Relaxed point defects in InSiS3 (R-3)

Each is one defect in a periodic cell, named by the atoms that it adds and removes. Nearby atoms may have rearranged, and its site needn't be the most stable one. Unless it was free, the lattice is the bulk crystal's, which may come from another functional.

One interstitial In atom (In11S30Si10, charge -1), loosely relaxed in r2SCAN+rVV10:
51
Lattice="0 -7.1721 -6.5051 9.3169 -5.3791 0 -3.1056 -8.9652 6.5051" pbc="T T T"
In 6.213 -10.75 -6.482
Si -0.017 -7.116 -5.337
S 5.215 -12.619 -4.884
S 8.315 -10.662 -4.842
S 5.224 -8.94 -4.828
S 2.055 -7.223 -4.816
S 8.011 -13.958 -4.562
S 2.628 -10.65 -4.559
In 0.044 -10.773 -4.126
S 1.117 -5.506 -1.879
S 7.099 -8.962 -1.763
S 4.149 -14.337 -1.662
S 7.111 -16.126 -1.608
S 1.088 -12.698 -1.602
S 7.234 -12.512 -1.613
S 4.134 -10.765 -1.581
S 1.106 -8.865 -1.59
S 4.167 -7.155 -1.625
Si 0.003 -10.78 -1.473
Si 3.127 -16.118 -1.099
Si 3.104 -5.37 -1.132
Si 6.19 -10.756 -1.048
In 0.053 -3.609 -0.485
In 6.211 -17.885 0.029
In 3.057 -12.579 0.042
In 0.007 -7.151 0.013
In 6.25 -7.196 -0.005
In -0.002 -14.377 0.051
In 6.2 -14.334 0.055
In 3.104 -8.943 0.066
Si -0.004 -10.783 0.855
Si 3.146 -5.35 1.144
Si 3.137 -16.12 1.161
Si 6.143 -10.818 1.217
S -0.997 -12.532 1.613
S 2.01 -10.747 1.615
S -1 -9.043 1.59
S 5.179 -16.106 1.747
S 2.04 -14.393 1.749
S 5.051 -12.592 1.687
S 5.192 -8.976 1.736
S 2.058 -7.089 1.727
S -1.258 -5.866 1.96
S -1.976 -10.611 4.68
S 4.16 -14.336 4.845
S 1.035 -12.552 4.817
S 4.12 -10.752 4.845
S 1.062 -8.977 4.854
S -2.085 -7.16 4.907
Si 6.215 -14.333 5.405
In 0.012 -10.758 6.476

One interstitial In atom (In11S30Si10, charge -3), loosely relaxed in r2SCAN+rVV10:
51
Lattice="0 -7.1721 -6.5051 9.3169 -5.3791 0 -3.1056 -8.9652 6.5051" pbc="T T T"
Si 0.109 -7.234 -5.344
S 8.429 -10.756 -4.974
S 5.184 -9.007 -4.964
S 2.228 -7.262 -5.025
S 5.237 -12.542 -4.925
S 2.299 -10.749 -4.742
S -0.783 -8.585 -4.054
S 1.515 -5.59 -2.455
S 6.995 -9.296 -2.338
S 6.988 -12.636 -1.677
S 1.041 -12.519 -1.651
S 7.3 -16.031 -1.585
S 4.167 -14.338 -1.622
S 1.14 -8.955 -1.566
S 4.29 -7.25 -1.633
S 4.08 -10.751 -1.499
In -0.028 -3.968 -1.431
Si 3.148 -16.13 -1.161
Si 3.22 -5.467 -1.246
Si 6.188 -10.798 -1.091
Si 0.072 -10.689 -1.066
In 6.261 -17.906 -0.098
In 0.056 -14.368 -0.063
In 6.487 -7.413 0.043
In 6.291 -3.695 -0.045
In 6.3 -14.283 0.125
In 3.119 -12.55 0.059
In 3.104 -8.878 0.122
In -0.003 -6.837 0.074
Si 3.115 -16.177 1.086
Si 3.163 -5.404 1.065
Si 0.008 -10.728 1.171
In -0.291 -3.492 1.208
Si 6.151 -10.673 1.256
S -1.023 -12.551 1.581
S 5.17 -16.18 1.665
S 2.081 -14.402 1.678
S 5.155 -12.55 1.683
S 2.036 -10.817 1.762
S -0.994 -8.965 1.752
S 4.952 -9.073 1.894
S 2.248 -7.119 1.863
S -1.381 -5.378 2.378
S -1.937 -10.652 4.543
S 4.24 -14.273 4.672
S 1.146 -12.595 4.785
S 4.182 -10.752 4.814
S 1.103 -8.976 4.753
S -2.041 -7.254 4.89
Si 6.206 -14.441 5.369
In 0.014 -10.861 6.354

One interstitial In atom (In11S30Si10, charge +2, atomic moments summing to 0.7 μB), relaxed in r2SCAN+rVV10:
51
Lattice="0 -7.1721 -6.5051 9.3169 -5.3791 0 -3.1056 -8.9652 6.5051" pbc="T T T"
Si -0.033 -7.17 -5.439
S 2.071 -10.75 -4.964
S 5.183 -8.994 -4.995
S 2.075 -7.162 -4.982
S 8.251 -10.777 -4.875
S 8.367 -14.369 -4.825
S 5.206 -12.496 -4.829
In 3.11 -8.965 -3.26
S 7.267 -16.123 -1.681
S 1.109 -12.487 -1.699
S 7.172 -8.941 -1.694
S 1.017 -5.434 -1.693
S 4.149 -14.287 -1.65
S 7.288 -12.533 -1.638
S 4.153 -7.181 -1.56
S 4.145 -10.768 -1.53
S 1.038 -8.937 -1.525
Si 3.136 -16.11 -1.173
Si -0.003 -10.778 -1.1
Si 6.255 -10.759 -1.079
Si 3.063 -5.372 -1.137
In 0.016 -14.283 -0.154
In -0.053 -3.578 -0.138
In 6.205 -17.927 -0.015
In 6.226 -14.348 0.004
In 3.099 -12.617 0.145
In 6.276 -7.181 0.121
In -0.033 -7.112 0.156
In 3.102 -8.986 0.3
Si 3.118 -16.118 1.087
Si 3.159 -5.391 1.124
Si -0.021 -10.781 1.161
Si 6.227 -10.76 1.187
S -1.032 -12.606 1.635
S 5.165 -16.152 1.67
S 2.005 -14.411 1.691
S 5.22 -12.565 1.73
S -1.049 -8.992 1.723
S -1.016 -5.296 1.715
S 2.036 -10.821 1.775
S 5.226 -8.959 1.777
S 2.08 -7.114 1.775
S 1.036 -12.609 4.723
S -2.111 -10.763 4.714
S 1.081 -8.899 4.714
S 4.136 -14.43 4.775
S 4.164 -10.727 4.77
S -2.103 -7.154 4.762
Si 6.209 -14.339 5.307
In 0.014 -10.728 6.191
In 3.155 -12.612 6.334

One interstitial In atom (In11S30Si10, charge -2, atomic moments summing to 0.7 μB), loosely relaxed in r2SCAN+rVV10:
51
Lattice="0 -7.1721 -6.5051 9.3169 -5.3791 0 -3.1056 -8.9652 6.5051" pbc="T T T"
Si 0.101 -7.235 -5.341
S 8.405 -10.769 -4.959
S 5.187 -9.006 -4.981
S 2.216 -7.239 -4.996
S 5.228 -12.543 -4.894
S 2.313 -10.727 -4.71
S -0.794 -8.608 -4.059
S 6.969 -9.251 -2.371
S 1.358 -5.647 -2.248
S 1.056 -12.53 -1.655
S 7.305 -16.077 -1.618
S 4.188 -14.326 -1.641
S 7.157 -12.568 -1.59
S 4.256 -7.227 -1.628
S 4.102 -10.774 -1.531
S 1.137 -8.978 -1.543
In -0.075 -3.792 -1.454
Si 3.166 -16.13 -1.175
Si 3.191 -5.449 -1.213
Si 0.061 -10.728 -1.057
Si 6.198 -10.748 -1.104
In 6.257 -17.931 -0.071
In 0.056 -14.373 -0.058
In 6.28 -3.702 -0.061
In 6.492 -7.388 0.047
In 6.269 -14.316 0.081
In 3.114 -12.549 0.066
In 3.148 -8.9 0.114
In 0.019 -7.009 0.077
Si 3.121 -16.174 1.074
Si 3.169 -5.378 1.082
Si 0.008 -10.76 1.183
Si 6.141 -10.671 1.231
In -0.228 -3.493 1.223
S -1.021 -12.576 1.627
S 5.179 -16.178 1.654
S 2.085 -14.402 1.67
S 5.166 -12.556 1.656
S -1.003 -8.975 1.727
S 2.044 -10.806 1.76
S 2.163 -7.103 1.793
S 4.966 -9.076 1.924
S -1.313 -5.476 2.233
S -1.923 -10.608 4.522
S 4.235 -14.257 4.651
S 1.116 -8.961 4.748
S 1.097 -12.59 4.767
S 4.189 -10.758 4.811
S -2.035 -7.236 4.892
Si 6.196 -14.413 5.367
In 0.027 -10.83 6.367

One interstitial Si atom (In10S30Si11, charge +2), relaxed in r2SCAN+rVV10:
51
Lattice="0 -7.1721 -6.5051 9.3169 -5.3791 0 -3.1056 -8.9652 6.5051" pbc="T T T"
Si -0.03 -7.185 -5.368
S 2.115 -10.742 -4.87
S 5.148 -8.964 -4.885
S 2.075 -7.202 -4.872
S 8.327 -14.377 -4.804
S 5.207 -12.549 -4.837
S 8.263 -10.773 -4.818
Si 3.118 -8.977 -3.254
S 7.263 -16.141 -1.702
S 4.137 -14.321 -1.662
S 1.087 -12.531 -1.713
S 7.276 -12.538 -1.7
S 7.214 -8.932 -1.72
S 1.016 -5.379 -1.684
S 4.144 -10.725 -1.645
S 1.077 -8.969 -1.632
S 4.111 -7.19 -1.641
Si 0.005 -10.79 -1.151
Si 6.254 -10.744 -1.157
Si 3.114 -16.127 -1.126
Si 3.069 -5.362 -1.138
In 0.018 -14.295 -0.076
In -0.045 -3.562 -0.072
In 6.203 -17.924 0.012
In 6.227 -14.353 -0.03
In 3.089 -12.606 0.071
In 6.269 -7.195 0.054
In -0.025 -7.114 0.06
In 3.103 -8.969 0.214
Si 3.111 -16.106 1.14
Si -0.002 -10.763 1.115
Si 6.217 -10.758 1.112
Si 3.153 -5.399 1.13
S -1.024 -12.569 1.649
S 5.171 -16.136 1.686
S 2.024 -14.369 1.709
S 5.206 -12.555 1.661
S 2.057 -10.796 1.716
S -1.029 -8.971 1.665
S 5.213 -8.965 1.714
S 2.06 -7.133 1.732
S -1.029 -5.325 1.669
S 4.147 -14.396 4.817
S 1.055 -12.59 4.773
S -2.095 -10.756 4.776
S 4.144 -10.744 4.825
S 1.057 -8.924 4.778
S -2.089 -7.166 4.822
Si 6.217 -14.341 5.374
In 0.01 -10.746 6.286
In 3.147 -12.607 6.429

One interstitial Si atom (In10S30Si11, charge +4), relaxed in r2SCAN+rVV10:
51
Lattice="0 -7.1721 -6.5051 9.3169 -5.3791 0 -3.1056 -8.9652 6.5051" pbc="T T T"
Si -0.037 -7.221 -5.503
S 8.252 -14.405 -4.998
S 8.192 -10.831 -4.958
S 5.154 -9.055 -5.022
S 2.027 -7.266 -4.912
S 5.065 -12.465 -4.539
S 2.188 -10.78 -4.483
Si 4.226 -10.621 -3.838
S 7.288 -9.032 -1.971
S 7.327 -12.619 -1.775
S 7.295 -16.133 -1.667
S 4.273 -10.665 -1.733
S 1.116 -12.529 -1.56
S 1.104 -8.976 -1.587
S 4.082 -7.172 -1.554
S 1.079 -5.397 -1.626
S 4.102 -14.269 -1.499
Si 6.388 -10.814 -1.242
Si 0.027 -10.758 -1.052
Si 3.101 -16.108 -1.041
Si 3.099 -5.372 -0.979
In 6.315 -7.321 -0.304
In -0.109 -3.566 -0.267
In 6.259 -17.896 0.014
In 6.254 -14.356 -0.012
In -0.064 -14.314 0.003
In -0.045 -7.203 0.025
In 2.972 -8.887 0.237
In 2.976 -12.678 0.304
Si 6.237 -10.71 1.026
Si 3.176 -16.045 1.247
Si -0.029 -10.767 1.21
Si 2.999 -5.502 1.288
S 5.215 -8.893 1.536
S 5.226 -12.492 1.629
S -0.996 -5.291 1.56
S -1.044 -12.588 1.733
S -1.067 -8.965 1.729
S 5.204 -16.148 1.767
S 2.05 -10.768 1.805
S 1.962 -14.451 1.889
S 1.942 -7.199 1.884
S 4.165 -14.396 4.642
S -2.084 -10.761 4.662
S 4.216 -10.62 4.781
S 1.069 -8.868 4.823
S -2.075 -7.128 4.77
S 1.016 -12.56 4.925
Si 6.236 -14.321 5.24
In 3.282 -12.552 6.162
In -0.091 -10.616 6.248

One interstitial Si atom (In10S30Si11, charge -2), loosely relaxed in r2SCAN+rVV10:
51
Lattice="0 -7.1721 -6.5051 9.3169 -5.3791 0 -3.1056 -8.9652 6.5051" pbc="T T T"
In 3.118 -9.014 -6.459
In 6.296 -10.766 -6.381
Si 0.055 -7.199 -5.222
S 5.235 -12.593 -4.846
S 5.256 -8.943 -4.759
S 2.133 -7.229 -4.77
S 8.372 -10.743 -4.747
S 8.147 -14.201 -4.513
S 2.505 -10.704 -4.547
S 1.454 -5.21 -2.272
S 6.964 -12.55 -1.801
S 7.099 -16.051 -1.668
S 4.085 -14.354 -1.666
S 1.055 -12.644 -1.705
Si -0.001 -10.691 -1.659
S 7.198 -9 -1.655
S 1.025 -8.758 -1.747
S 4.116 -10.684 -1.566
S 4.256 -7.125 -1.634
Si 3.207 -5.309 -1.185
Si 3.106 -16.141 -1.082
Si 6.182 -10.78 -1.015
In 0.067 -4.164 -0.388
In 6.25 -17.889 -0.017
In 0.022 -14.366 0.015
In 6.201 -14.284 -0.002
In 3.05 -12.521 -0.032
In 2.988 -8.846 -0.048
In -0.139 -6.99 0.011
In 6.244 -7.241 0.062
Si -0.018 -10.678 0.688
Si 3.152 -5.386 1.121
Si 3.141 -16.121 1.176
Si 6.098 -10.759 1.278
S -0.97 -12.45 1.48
S 1.97 -10.704 1.508
S -1.031 -8.996 1.551
S 5.198 -16.115 1.71
S 2.061 -14.359 1.715
S 5.035 -12.578 1.677
S 5.049 -8.944 1.678
S 2.14 -7.121 1.747
Si -0.074 -3.707 2.238
S -1.503 -5.499 2.467
S 4.204 -14.392 4.947
S 1.226 -12.497 4.929
S -2.035 -10.818 4.913
S 4.16 -10.758 4.884
S 1.044 -9.012 4.874
S -2.091 -7.295 4.959
Si 6.24 -14.465 5.537

One interstitial Si atom (In10S30Si11, charge -4), loosely relaxed in r2SCAN+rVV10:
51
Lattice="0 -7.1721 -6.5051 9.3169 -5.3791 0 -3.1056 -8.9652 6.5051" pbc="T T T"
In 6.178 -10.699 -6.454
Si 0.017 -7.158 -5.323
S 5.193 -12.544 -4.854
S 8.303 -10.706 -4.843
S 5.218 -8.961 -4.746
S 2.042 -7.144 -4.736
S 8.142 -14.105 -4.528
Si 0.094 -10.932 -4.189
S 2.329 -11.166 -3.99
S 1.447 -5.175 -2.273
S 7.012 -12.536 -1.782
S 7.075 -16.054 -1.66
Si -0.02 -10.7 -1.67
S 1.074 -8.785 -1.742
S 4.08 -14.345 -1.633
S 0.984 -12.745 -1.588
S 7.274 -8.978 -1.579
S 4.239 -7.14 -1.568
S 4.221 -10.699 -1.484
Si 3.21 -5.27 -1.183
Si 3.03 -16.136 -1.103
Si 6.299 -10.763 -0.943
In 0.346 -3.781 -0.404
In 3.021 -8.896 -0.054
In -0.009 -6.827 -0.073
In 6.21 -17.867 0.005
In 6.247 -14.269 0.02
In 3.044 -12.566 -0.018
In 2.866 -2.069 0.02
In -0.043 -14.447 0.055
In 6.274 -7.201 0.103
Si -0.021 -10.68 0.675
Si 3.079 -16.158 1.149
Si 3.1 -5.441 1.169
Si 6.24 -10.76 1.339
S -0.995 -12.421 1.493
S 1.98 -10.752 1.495
S -0.974 -8.956 1.499
S 5.144 -16.09 1.675
S 2.063 -14.374 1.713
S 5.117 -12.555 1.716
S 5.157 -8.969 1.728
S 2.236 -7.28 1.74
S -1.286 -5.584 2.447
S -2.254 -10.611 4.417
S 1.307 -12.624 4.706
S 4.129 -10.713 4.844
S 0.988 -9.054 4.87
S 4.11 -14.334 4.957
S -2.156 -7.206 4.957
Si 6.178 -14.419 5.409

One interstitial Si atom (In10S30Si11, charge +3, atomic moments summing to 0.6 μB), relaxed in r2SCAN+rVV10:
51
Lattice="0 -7.1721 -6.5051 9.3169 -5.3791 0 -3.1056 -8.9652 6.5051" pbc="T T T"
Si -0.03 -7.212 -5.298
S 8.318 -14.408 -4.775
S 5.223 -12.579 -4.842
S 8.27 -10.782 -4.783
S 2.181 -10.71 -4.82
S 5.084 -8.936 -4.793
S 2.089 -7.283 -4.782
Si 3.117 -8.975 -3.258
S 7.22 -8.902 -1.751
S 7.262 -16.149 -1.729
S 1.109 -12.549 -1.741
S 7.271 -12.529 -1.738
S 4.133 -10.647 -1.737
S 1.142 -8.998 -1.723
S 4.045 -7.22 -1.693
S 1.002 -5.35 -1.678
S 4.122 -14.341 -1.643
Si 0.014 -10.806 -1.215
Si 6.255 -10.718 -1.225
Si 3.104 -16.143 -1.07
Si 3.055 -5.355 -1.145
In 6.229 -14.357 -0.055
In 0.039 -14.284 -0.074
In -0.069 -3.542 -0.072
In 6.201 -17.916 0.038
In -0.039 -7.079 0.033
In 6.266 -3.678 -0.049
In 3.071 -12.618 0.07
In 6.287 -7.216 0.051
In 3.09 -8.956 0.223
Si 6.195 -10.751 1.053
Si 0.008 -10.748 1.058
Si 3.168 -5.406 1.138
Si 3.1 -16.09 1.204
S -1.01 -12.551 1.631
S 5.195 -12.548 1.617
S -1.014 -8.953 1.612
S -1.053 -5.316 1.638
S 5.169 -16.126 1.715
S 2.006 -14.348 1.737
S 2.057 -10.791 1.689
S 5.203 -8.964 1.687
S 2.041 -7.123 1.722
S 4.171 -14.406 4.85
S 1.074 -12.599 4.78
S -2.084 -10.759 4.804
S 1.057 -8.927 4.803
S 4.128 -10.764 4.878
S -2.078 -7.173 4.872
Si 6.24 -14.349 5.435
In 0.027 -10.759 6.274

One interstitial Si atom (In10S30Si11, charge -1, atomic moments summing to 0.7 μB), relaxed in r2SCAN+rVV10:
51
Lattice="0 -7.1721 -6.5051 9.3169 -5.3791 0 -3.1056 -8.9652 6.5051" pbc="T T T"
In 3.148 -8.98 -6.463
In 6.268 -10.758 -6.414
Si 0.043 -7.19 -5.239
S 5.221 -12.577 -4.821
S 8.349 -10.744 -4.764
S 5.249 -8.947 -4.77
S 2.119 -7.219 -4.773
S 8.133 -14.182 -4.507
S 2.473 -10.688 -4.543
S 1.305 -5.338 -2.098
S 7.117 -16.099 -1.699
S 4.118 -14.348 -1.673
S 1.069 -12.651 -1.71
S 7.129 -12.502 -1.687
S 7.166 -8.962 -1.661
S 1.038 -8.81 -1.738
Si 0 -10.73 -1.626
S 4.139 -10.724 -1.606
S 4.22 -7.129 -1.629
Si 3.121 -16.138 -1.093
Si 3.172 -5.325 -1.147
Si 6.182 -10.749 -1.006
In 0.072 -3.897 -0.402
In 3.021 -8.899 -0.053
In 6.236 -17.901 -0.005
In 0.018 -14.366 0.012
In 6.206 -14.312 -0.005
In 3.059 -12.542 -0.017
In -0.052 -7.034 0.021
In 6.217 -7.216 0.073
Si -0.017 -10.714 0.722
Si 3.145 -5.37 1.148
Si 3.143 -16.123 1.166
Si 6.086 -10.757 1.273
S -0.98 -12.48 1.515
S 1.981 -10.715 1.518
S -1.025 -9.006 1.542
S 5.2 -16.12 1.713
S 2.057 -14.367 1.712
S 5.048 -12.583 1.677
S 5.054 -8.942 1.708
S 2.098 -7.115 1.723
Si -0.05 -3.682 2.233
S -1.414 -5.587 2.303
S 4.182 -14.386 4.935
S 1.151 -12.512 4.893
S -2.01 -10.766 4.86
S 4.151 -10.765 4.868
S 1.058 -8.996 4.858
S -2.094 -7.269 4.943
Si 6.224 -14.432 5.514

One interstitial Si atom (In10S30Si11, charge -3, atomic moments summing to 0.7 μB), relaxed in r2SCAN+rVV10:
51
Lattice="0 -7.1721 -6.5051 9.3169 -5.3791 0 -3.1056 -8.9652 6.5051" pbc="T T T"
In 6.225 -10.727 -6.405
Si 0.036 -7.16 -5.263
S 5.202 -12.575 -4.837
S 8.33 -10.714 -4.794
S 5.258 -8.949 -4.721
S 2.081 -7.162 -4.747
S 8.162 -14.154 -4.52
S 2.405 -10.893 -4.273
Si 0.029 -10.878 -4.241
S 1.448 -5.19 -2.278
S 6.993 -12.547 -1.793
S 7.092 -16.058 -1.677
S 1.043 -12.676 -1.676
Si -0.004 -10.695 -1.685
S 1.055 -8.767 -1.744
S 4.097 -14.344 -1.641
S 7.205 -8.991 -1.628
S 4.238 -7.137 -1.586
S 4.164 -10.704 -1.52
Si 3.197 -5.293 -1.175
Si 3.076 -16.131 -1.092
Si 6.233 -10.782 -0.978
In 0.125 -4.042 -0.401
In 6.231 -17.881 -0.018
In -0.005 -14.401 0.006
In 6.228 -14.287 0.002
In 3.052 -12.545 -0.014
In 3.011 -8.882 -0.041
In -0.078 -6.94 -0.026
In 3.023 -1.897 0.028
In 6.256 -7.215 0.088
Si -0.013 -10.683 0.665
Si 3.116 -16.142 1.168
Si 3.112 -5.415 1.154
Si 6.178 -10.77 1.312
S -0.974 -12.443 1.468
S 1.973 -10.73 1.509
S -1.001 -8.985 1.525
S 5.183 -16.1 1.692
S 2.063 -14.365 1.706
S 5.083 -12.573 1.699
S 5.111 -8.963 1.703
S 2.177 -7.203 1.746
S -1.38 -5.545 2.453
S -2.158 -10.753 4.727
S 1.262 -12.569 4.822
S 1.042 -8.992 4.833
S 4.144 -10.733 4.864
S -2.129 -7.262 4.939
S 4.149 -14.359 4.958
Si 6.198 -14.442 5.488

One interstitial S atom (In10S31Si10, charge +2), loosely relaxed in r2SCAN+rVV10:
51
Lattice="0 -7.1721 -6.5051 9.3169 -5.3791 0 -3.1056 -8.9652 6.5051" pbc="T T T"
Si -0.204 -7.088 -5.422
S 1.948 -7.097 -5.019
S 5.117 -9.051 -4.856
S 8.169 -10.691 -4.813
S 8.164 -14.195 -4.661
S 2.116 -10.621 -4.68
S 1.708 -6.233 -3.147
Si 3.544 -5.539 -2.316
S 4.392 -7.359 -1.688
S 7.242 -16.051 -1.588
S 1.093 -12.414 -1.611
S 4.238 -10.706 -1.576
S 4.083 -14.239 -1.51
S 7.352 -12.515 -1.489
S 7.45 -9.021 -1.524
S 1.041 -8.867 -1.489
Si 3.061 -16.043 -0.995
Si -0.012 -10.665 -1.025
Si 6.294 -10.735 -0.972
S 1.708 -5.263 -0.769
In -0.031 -14.197 -0.128
In 6.256 -7.184 0.024
In 6.158 -17.829 0.055
In 6.172 -14.305 0.123
In 3.141 -12.41 0.113
In 3.118 -8.947 0.116
In -0.043 -7.22 0.328
In -0.049 -3.453 0.345
Si 2.816 -5.341 1.111
Si -0.023 -10.722 1.224
Si 3.012 -16.167 1.272
Si 6.206 -10.711 1.288
S 4.93 -5.319 1.351
S -1.074 -12.518 1.665
S 5.086 -16.115 1.802
S 5.153 -12.513 1.81
S 2.047 -10.729 1.782
S 5.181 -8.899 1.777
S 1.848 -14.445 1.886
S -1.118 -9.008 1.869
S 2.104 -7.19 1.873
S -1.044 -5.337 1.896
S 1.179 -12.534 4.559
S 4.157 -14.364 4.775
S -2.148 -7.1 4.833
S 4.129 -10.615 4.872
S 1.012 -8.922 4.881
S -2.081 -10.78 4.966
Si 6.201 -14.311 5.347
In 3.151 -12.532 6.381
In 0.106 -10.922 6.354

One interstitial S atom (In10S31Si10, charge +4), relaxed in r2SCAN+rVV10:
51
Lattice="0 -7.1721 -6.5051 9.3169 -5.3791 0 -3.1056 -8.9652 6.5051" pbc="T T T"
Si 9.038 -12.461 -5.175
S 5.076 -8.968 -4.931
S 2.085 -10.573 -4.662
S 8.106 -10.624 -4.743
S 8.009 -14.191 -4.546
S 1.775 -7.04 -4.34
S 1.728 -5.171 -3.557
S 4.239 -7.272 -1.877
Si 3.34 -5.404 -1.944
S 4.165 -14.295 -1.693
S 1.183 -12.338 -1.732
S 7.268 -16.102 -1.561
S 4.261 -10.725 -1.594
S 7.425 -8.992 -1.476
S 7.42 -12.507 -1.431
S 0.977 -8.866 -1.348
Si 3.177 -16.131 -1.22
Si -0.008 -10.734 -0.983
Si 6.307 -10.742 -0.954
S 1.608 -5.356 -0.691
In 0.249 -14.329 -0.536
In 6.084 -17.884 -0.034
In 6.158 -14.324 0.046
In 3.211 -12.516 0.049
In 6.172 -7.189 -0.026
In 3.144 -8.973 0.07
In -0.136 -7.294 0.54
In -0.154 -3.406 0.507
Si 3.063 -16.165 1.043
Si 2.756 -5.329 1.202
Si 0.119 -10.686 1.333
Si 6.175 -10.737 1.304
S 4.878 -5.34 1.343
S -0.879 -12.652 1.373
S 1.929 -14.4 1.495
S 5.106 -16.139 1.687
S 5.181 -12.575 1.798
S 2.155 -10.767 1.798
S 5.148 -8.904 1.753
S 2.087 -7.213 1.91
S -1.16 -9.152 1.994
S -1.093 -5.345 1.985
S 1.203 -12.527 4.568
S 1.117 -9.088 4.647
S 4.181 -10.767 4.748
S 4.203 -14.373 4.887
S -2.083 -7.202 4.937
S -2.102 -10.815 5.111
Si 6.226 -14.354 5.578
In 0.126 -10.93 6.307
In 3.132 -12.543 6.44

One interstitial S atom (In10S31Si10, charge -2), loosely relaxed in r2SCAN+rVV10:
51
Lattice="0 -7.1721 -6.5051 9.3169 -5.3791 0 -3.1056 -8.9652 6.5051" pbc="T T T"
In 6.074 -10.633 -6.424
Si -0.052 -7.084 -5.474
S 1.995 -7.067 -4.931
S 8.259 -14.189 -4.764
S 5.209 -12.605 -4.825
S 8.264 -10.688 -4.847
S 5.585 -8.828 -4.633
S 3.268 -9.958 -4.508
S 1.891 -11.434 -4.124
S 1.114 -5.561 -1.803
S 7.273 -16.091 -1.709
S 4.088 -14.295 -1.725
S 7.286 -12.493 -1.725
S 1.08 -9.05 -1.739
S 4.229 -10.792 -1.635
S 7.355 -8.933 -1.61
S 4.203 -7.145 -1.607
S 0.98 -12.628 -1.535
Si 3.052 -16.084 -1.126
Si 0 -10.77 -1.116
Si 6.306 -10.704 -1.095
Si 3.08 -5.383 -1.054
In 2.534 -1.913 -0.306
In 6.261 -14.26 -0.112
In 3.183 -9.018 -0.074
In 0.086 -7.161 -0.069
In 6.161 -17.861 0.039
In -0.069 -14.343 0.047
In 6.318 -7.144 0.012
In 3.122 -12.57 0.05
In 0.202 -3.558 0.087
Si 3.194 -16.012 1.117
Si 0.016 -10.726 1.134
Si 6.276 -10.758 1.153
Si 3.122 -5.53 1.242
S 5.281 -15.944 1.566
S -0.962 -8.881 1.58
S 2.146 -7.397 1.604
S 2.088 -14.294 1.707
S -1.046 -12.47 1.725
S 5.232 -12.544 1.66
S 2.083 -10.77 1.671
S 5.226 -8.988 1.681
S -0.995 -5.423 1.686
S -2.216 -10.329 4.261
S 0.971 -12.568 4.825
S 4.082 -10.685 4.834
S 4.018 -14.183 4.855
S 0.973 -8.975 4.898
S -2.163 -6.966 4.851
Si 6.121 -14.183 5.253

One interstitial S atom (In10S31Si10, charge -4), relaxed in r2SCAN+rVV10:
51
Lattice="0 -7.1721 -6.5051 9.3169 -5.3791 0 -3.1056 -8.9652 6.5051" pbc="T T T"
S 4.312 -9.662 -6.179
In 6.837 -10.469 -5.616
Si 0.184 -7.28 -5.143
S 2.255 -7.427 -4.88
S 8.326 -14.432 -4.726
S 5.276 -12.458 -4.676
S 1.909 -11.039 -4.428
S 8.683 -11.144 -4.015
S 5.92 -8.635 -3.956
S 7.17 -16.129 -1.822
S 4.037 -14.318 -1.701
S 0.916 -12.605 -1.684
S 0.966 -8.99 -1.688
S 4.171 -10.707 -1.598
S 7.247 -12.543 -1.543
S 4.148 -7.204 -1.526
S 7.389 -9.04 -1.367
S 1.005 -5.425 -1.394
Si 3.056 -16.226 -1.264
Si -0.093 -10.782 -1.234
Si 3.121 -5.383 -1.125
Si 6.222 -10.763 -0.957
In 5.815 -17.996 -0.393
In 6.153 -14.31 -0.107
In 3.021 -12.579 -0.076
In -0.172 -14.486 0.091
In 3.046 -8.976 0.108
In 6.222 -7.095 0.115
In 0.084 -7.265 0.241
In 0.105 -3.694 0.348
Si 3.554 -4.396 0.913
Si -0.163 -10.871 0.993
Si 3.212 -16.196 1.095
Si 6.148 -10.792 1.278
S -1.331 -12.575 1.448
S 5.272 -15.916 1.528
S 2.076 -14.422 1.453
S 2.171 -7.21 1.548
S 1.895 -10.905 1.604
S 5.053 -12.551 1.714
S -1.092 -9.097 1.703
S 5.187 -8.933 1.715
S -1.141 -5.545 1.892
S 0.769 -13.117 3.841
S 3.935 -10.564 4.179
S 1.032 -8.703 4.541
In 0.072 -10.973 4.754
S -2.407 -10.839 4.797
S -2.111 -7.337 4.774
S 4.075 -14.229 5.076
Si 6.127 -14.353 5.579

One interstitial S atom (In10S31Si10, charge +3, atomic moments summing to 0.7 μB), relaxed in r2SCAN+rVV10:
51
Lattice="0 -7.1721 -6.5051 9.3169 -5.3791 0 -3.1056 -8.9652 6.5051" pbc="T T T"
Si 9.073 -12.468 -5.3
S 5.1 -8.979 -4.944
S 8.147 -10.645 -4.803
S 1.888 -7.117 -4.703
S 8.041 -14.159 -4.573
S 2.121 -10.538 -4.616
S 1.617 -5.672 -3.316
Si 3.309 -5.511 -1.934
S 4.274 -7.343 -1.787
S 4.147 -14.267 -1.659
S 1.142 -12.365 -1.694
S 7.275 -16.052 -1.632
S 4.262 -10.73 -1.569
S 7.446 -8.993 -1.459
S 7.418 -12.492 -1.447
S 1.035 -8.815 -1.44
Si 3.135 -16.09 -1.187
Si 0.011 -10.662 -1.061
Si 6.312 -10.735 -0.947
S 1.644 -5.315 -0.585
In 0.119 -14.26 -0.296
In 6.149 -17.845 -0.042
In 6.176 -14.314 0.046
In 6.184 -7.187 0.002
In 3.164 -12.511 0.078
In 3.127 -8.988 0.109
In -0.077 -7.27 0.479
In -0.123 -3.396 0.528
Si 3.062 -16.146 1.074
Si 0.035 -10.714 1.226
Si 6.193 -10.732 1.309
Si 2.794 -5.305 1.288
S 4.916 -5.314 1.377
S -1.002 -12.562 1.483
S 1.951 -14.391 1.604
S 5.108 -16.131 1.689
S 5.177 -12.558 1.79
S 2.083 -10.754 1.772
S 5.158 -8.908 1.77
S -1.15 -9.094 1.912
S 2.11 -7.205 1.951
S -1.069 -5.347 1.975
S 1.179 -12.607 4.55
S 1.058 -8.996 4.732
S 4.176 -14.387 4.828
S 4.162 -10.713 4.76
S -2.099 -7.179 4.874
S -2.1 -10.828 5.075
Si 6.211 -14.347 5.461
In 0.155 -10.945 6.253
In 3.153 -12.533 6.396
